Relaxed structures from a DFT study of the Si vacancy on Pd/Si-terminated Fe2P-type Pd2Si(10-10)

They can include metastable forms and reference structures, such as a clean host or a free molecule. Learned potentials proposed many of the starting structures, and made any amorphous part.

A slab (Pd60Si29), relaxed in r2SCAN with the first 36 atoms held:
89
Lattice="10.5036 -6.4714 0 10.5036 6.4714 0 0 0 23" pbc="T T F"
Pd 5.252 -1.962 6.5
Pd 8.753 -1.962 6.5
Pd 12.254 -1.962 6.5
Pd 15.755 -1.962 6.5
Pd 8.753 4.509 6.5
Pd 12.254 4.509 6.5
Si 0 0 6.838
Si 3.501 0 6.838
Si 7.002 0 6.838
Si 10.504 0 6.838
Si 14.005 0 6.838
Si 17.506 0 6.838
Pd 7.002 -4.092 7.222
Pd 10.504 -4.092 7.222
Pd 14.005 -4.092 7.222
Pd 7.002 2.379 7.222
Pd 10.504 2.379 7.222
Pd 14.005 2.379 7.222
Si 5.252 -3.236 8.706
Si 8.753 -3.236 8.706
Si 12.254 -3.236 8.706
Pd 3.501 -1.523 8.706
Pd 7.002 -1.523 8.706
Pd 10.504 -1.523 8.706
Pd 14.005 -1.523 8.706
Pd 17.506 -1.523 8.706
Pd 1.751 0.689 8.706
Pd 5.252 0.689 8.706
Pd 8.753 0.689 8.706
Pd 12.254 0.689 8.706
Pd 15.755 0.689 8.706
Pd 19.257 0.689 8.706
Si 5.252 3.236 8.706
Si 8.753 3.236 8.706
Si 12.254 3.236 8.706
Pd 10.504 4.949 8.706
Pd 6.98 -4.091 10.21
Pd 10.524 -4.112 10.191
Pd 13.984 -4.112 10.191
Pd 7.024 2.38 10.21
Pd 10.48 2.354 10.199
Pd 14.029 2.354 10.199
Si 7.033 -0.026 10.549
Si 17.476 -0.026 10.549
Si 0.149 -0.051 10.614
Si 3.352 -0.051 10.614
Si 10.459 -0.036 10.558
Si 14.049 -0.036 10.558
Pd 8.757 -2.063 10.914
Pd 15.752 -2.063 10.914
Pd 5.196 -1.925 10.901
Pd 12.254 -1.948 10.892
Pd 12.254 4.395 10.878
Pd 8.809 4.546 10.901
Pd 5.215 1.013 11.937
Pd 19.293 1.014 11.937
Pd 12.254 1.066 11.994
Pd 12.254 -5.153 12.149
Pd 8.737 1.202 12.086
Pd 15.771 1.201 12.085
Si 7.059 -3.365 12.498
Si 10.46 -3.36 12.481
Si 14.048 -3.36 12.481
Si 6.946 3.106 12.498
Si 10.537 3.137 12.464
Si 13.972 3.137 12.464
Pd 7.015 -0.929 12.805
Pd 10.457 -0.922 12.815
Pd 14.051 -0.922 12.815
Pd 17.493 -0.929 12.805
Pd 3.297 -0.901 12.876
Pd 10.708 5.57 12.876
Pd 5.227 -2.717 13.899
Pd 12.254 -2.691 13.93
Pd 8.778 3.755 13.9
Pd 12.254 3.562 13.964
Pd 8.736 -2.638 14.05
Pd 15.772 -2.638 14.05
Si 5.139 -0.227 14.146
Si 19.369 -0.227 14.146
Si 12.254 -0.181 14.202
Si 8.704 -0.12 14.245
Si 15.804 -0.12 14.245
Pd 10.381 -4.884 14.279
Pd 10.486 1.444 14.336
Pd 14.023 1.443 14.336
Pd 6.883 1.468 14.293
Pd 17.625 1.468 14.293
Pd 3.624 1.587 14.279
